Relaxed structures: GaAs0.8125Sb0.1875/In0.5Ga0.5As on InP(001)

Each layer is strained to the substrate's lattice, and an alloy is one quasirandom cell.

A superlattice of the two layers (As44Ga36In12Sb4), relaxed in r2SCAN:
96
Lattice="8.3226 0 0 0 8.3226 0 0 0 34.358" pbc="T T T"
Ga 8.308 0.009 0.703
Ga 8.308 4.15 0.709
Ga 4.177 8.306 0.744
Ga 4.179 4.177 0.773
As 6.259 0.014 2.108
As 6.264 4.146 2.12
As 2.061 4.164 2.087
As 2.066 8.319 2.076
Ga 1.994 6.243 3.43
Ga 6.331 6.243 3.438
Ga 2.079 2.079 3.476
Ga 6.244 2.079 3.507
As 0.007 2.079 4.852
As 4.155 2.08 4.895
As 0.003 6.243 4.864
Sb 4.161 6.242 4.901
Ga 0.003 0.008 6.222
Ga 0.003 4.153 6.223
Ga 4.159 0.091 6.359
Ga 4.159 4.07 6.359
As 2.027 0.018 7.655
As 6.296 0.019 7.652
As 2.029 4.143 7.66
As 6.294 4.142 7.657
Ga 1.966 2.078 9.035
Ga 6.356 2.078 9.036
Ga 1.982 6.245 9.014
Ga 6.341 6.245 9.014
As 0.001 2.079 10.491
Sb 4.161 2.069 10.482
As 0.002 6.243 10.49
Sb 4.159 6.252 10.485
Ga 0.001 0.018 11.875
Ga 0.002 4.143 11.868
Ga 4.158 4.159 12.019
Ga 4.158 0.001 12.062
As 2.026 0.018 13.344
As 6.295 0.013 13.33
As 2.046 4.139 13.311
As 6.276 4.145 13.296
Ga 1.978 6.225 14.646
Ga 6.343 6.225 14.638
Ga 6.258 2.095 14.717
Ga 2.063 2.094 14.752
As 4.182 2.077 16.123
As 8.302 2.159 16.104
Sb 4.163 6.247 16.088
As 8.319 6.162 16.077
Ga 8.302 4.168 17.519
Ga 4.181 0.075 17.587
Ga 4.176 4.086 17.564
In 8.302 8.314 17.589
As 2.07 4.141 18.867
As 6.246 4.218 18.945
As 2.19 0.028 18.999
As 6.131 8.255 19.078
Ga 6.191 6.195 20.444
In 2.106 2.13 20.535
In 6.222 2.118 20.535
In 2.121 6.202 20.48
As 8.203 6.238 21.864
As 4.274 6.133 21.998
As 0.003 2.075 22.056
As 4.165 2.194 22.144
Ga 4.206 4.208 23.535
In 8.285 4.215 23.529
In 4.199 8.283 23.531
In 8.275 8.26 23.535
As 2.189 4.274 24.939
As 6.138 4.171 25.056
As 2.078 8.209 25.055
As 6.235 0.002 25.173
In 2.117 2.117 26.454
Ga 6.201 2.122 26.476
Ga 2.123 6.202 26.451
Ga 6.207 6.211 26.465
As 0.003 6.133 27.758
As 8.217 2.196 27.868
As 4.166 6.237 27.876
As 4.265 2.082 27.988
Ga 4.194 4.201 29.297
Ga 8.282 4.205 29.276
Ga 4.204 8.28 29.3
In 8.288 8.289 29.259
As 2.075 4.172 30.585
As 6.24 4.281 30.715
As 2.175 8.319 30.662
As 6.157 8.206 30.791
In 2.113 2.106 32.187
In 6.214 2.101 32.193
In 2.097 6.223 32.21
Ga 6.225 6.223 32.25
As 0.003 2.082 33.722
As 4.245 6.224 33.73
As 8.239 6.239 33.696
As 4.162 2.096 33.804
